Relaxed structures: YAg2Si2

In YAg2Si2, one Y atom in 5 was replaced by Ca, Ti or Sr. All runs used one cell of 25 atoms, in which the atoms and the lattice relaxed.

YAg2Si2 (I4/mmm), relaxed in r2SCAN+rVV10:
{"group": "I4/mmm", "cell": {"a": 4.118, "c": 10.72}, "sites": [["Ag", "4d", 0, 0.5, 0.25], ["Si", "4e", 0, 0, 0.3938], ["Y", "2a", 0, 0, 0]]}

Ca substituting for Y in YAg2Si2 (I4/mmm), 1 in 5, relaxed in r2SCAN:
{"group": "I4/m", "cell": {"a": 9.272, "c": 10.756}, "sites": [["Ag", "4d", 0, 0.5, 0.25], ["Ag", "16i", 0.0995, 0.2001, 0.2493], ["Ca", "2a", 0, 0, 0], ["Si", "4e", 0, 0, 0.3937], ["Si", "16i", 0.1008, 0.6979, 0.106], ["Y", "8h", 0.1012, 0.7005, 0.5]]}

Ca substituting for Y in YAg2Si2 (I4/mmm), 1 in 5, relaxed in PBEsol:
{"group": "I4/m", "cell": {"a": 9.191, "c": 10.635}, "sites": [["Ag", "4d", 0, 0.5, 0.25], ["Ag", "16i", 0.0997, 0.2002, 0.2494], ["Ca", "2a", 0, 0, 0], ["Si", "4e", 0, 0, 0.3925], ["Si", "16i", 0.1007, 0.6982, 0.1072], ["Y", "8h", 0.1007, 0.7006, 0.5]]}

Ca substituting for Y in YAg2Si2 (I4/mmm), 1 in 5, relaxed in r2SCAN+rVV10:
{"group": "I4/m", "cell": {"a": 9.237, "c": 10.72}, "sites": [["Ag", "4d", 0, 0.5, 0.25], ["Ag", "16i", 0.0996, 0.2001, 0.2493], ["Ca", "2a", 0, 0, 0], ["Si", "4e", 0, 0, 0.3935], ["Si", "16i", 0.1007, 0.6981, 0.1061], ["Y", "8h", 0.1011, 0.7005, 0.5]]}

Ca substituting for Y in YAg2Si2 (I4/mmm), 1 in 5, relaxed in HSE06:
{"group": "I4/m", "cell": {"a": 9.278, "c": 10.787}, "sites": [["Ag", "4d", 0, 0.5, 0.25], ["Ag", "16i", 0.0995, 0.2001, 0.2493], ["Ca", "2a", 0, 0, 0], ["Si", "4e", 0, 0, 0.3942], ["Si", "16i", 0.1009, 0.6976, 0.1055], ["Y", "8h", 0.1014, 0.7006, 0.5]]}

Ti substituting for Y in YAg2Si2 (I4/mmm), 1 in 5, spin-polarized, relaxed in r2SCAN:
{"group": "I4/m", "cell": {"a": 9.132, "c": 10.828}, "sites": [["Ag", "4d", 0, 0.5, 0.25], ["Ag", "16i", 0.1008, 0.2003, 0.2514], ["Si", "4e", 0, 0, 0.3954], ["Si", "16i", 0.0972, 0.7061, 0.1048], ["Ti", "2a", 0, 0, 0], ["Y", "8h", 0.0999, 0.6987, 0.5]]}

Ti substituting for Y in YAg2Si2 (I4/mmm), 1 in 5, spin-polarized, relaxed in PBEsol:
{"group": "I4/m", "cell": {"a": 9.034, "c": 10.726}, "sites": [["Ag", "4d", 0, 0.5, 0.25], ["Ag", "16i", 0.101, 0.2003, 0.2525], ["Si", "4e", 0, 0, 0.3946], ["Si", "16i", 0.0967, 0.7073, 0.1057], ["Ti", "2a", 0, 0, 0], ["Y", "8h", 0.1, 0.6985, 0.5]]}

Ti substituting for Y in YAg2Si2 (I4/mmm), 1 in 5, spin-polarized, relaxed in r2SCAN+rVV10:
{"group": "I4/m", "cell": {"a": 9.094, "c": 10.797}, "sites": [["Ag", "4d", 0, 0.5, 0.25], ["Ag", "16i", 0.1008, 0.2003, 0.2516], ["Si", "4e", 0, 0, 0.3953], ["Si", "16i", 0.0972, 0.7063, 0.1049], ["Ti", "2a", 0, 0, 0], ["Y", "8h", 0.0997, 0.6987, 0.5]]}

Ti substituting for Y in YAg2Si2 (I4/mmm), 1 in 5, spin-polarized, relaxed in HSE06:
{"group": "I4/m", "cell": {"a": 9.141, "c": 10.852}, "sites": [["Ag", "4d", 0, 0.5, 0.25], ["Ag", "16i", 0.1009, 0.2004, 0.2514], ["Si", "4e", 0, 0, 0.3957], ["Si", "16i", 0.0971, 0.7059, 0.1044], ["Ti", "2a", 0, 0, 0], ["Y", "8h", 0.0997, 0.6991, 0.5]]}

Sr substituting for Y in YAg2Si2 (I4/mmm), 1 in 5, relaxed in r2SCAN:
{"group": "I4/m", "cell": {"a": 9.328, "c": 10.748}, "sites": [["Ag", "4d", 0, 0.5, 0.25], ["Ag", "16i", 0.0995, 0.2005, 0.2498], ["Si", "4e", 0, 0, 0.3932], ["Si", "16i", 0.1016, 0.6954, 0.1064], ["Sr", "2a", 0, 0, 0], ["Y", "8h", 0.1016, 0.701, 0.5]]}

Sr substituting for Y in YAg2Si2 (I4/mmm), 1 in 5, relaxed in PBEsol:
{"group": "I4/m", "cell": {"a": 9.242, "c": 10.625}, "sites": [["Ag", "4d", 0, 0.5, 0.25], ["Ag", "16i", 0.0997, 0.2005, 0.25], ["Si", "4e", 0, 0, 0.392], ["Si", "16i", 0.1012, 0.6962, 0.1077], ["Sr", "2a", 0, 0, 0], ["Y", "8h", 0.101, 0.7011, 0.5]]}

Sr substituting for Y in YAg2Si2 (I4/mmm), 1 in 5, relaxed in r2SCAN+rVV10:
{"group": "I4/m", "cell": {"a": 9.291, "c": 10.71}, "sites": [["Ag", "4d", 0, 0.5, 0.25], ["Ag", "16i", 0.0996, 0.2005, 0.2498], ["Si", "4e", 0, 0, 0.393], ["Si", "16i", 0.1015, 0.6956, 0.1066], ["Sr", "2a", 0, 0, 0], ["Y", "8h", 0.1015, 0.701, 0.5]]}

Sr substituting for Y in YAg2Si2 (I4/mmm), 1 in 5, relaxed in HSE06:
{"group": "I4/m", "cell": {"a": 9.329, "c": 10.781}, "sites": [["Ag", "4d", 0, 0.5, 0.25], ["Ag", "16i", 0.0994, 0.2005, 0.2498], ["Si", "4e", 0, 0, 0.3937], ["Si", "16i", 0.1016, 0.6954, 0.1059], ["Sr", "2a", 0, 0, 0], ["Y", "8h", 0.1016, 0.701, 0.5]]}
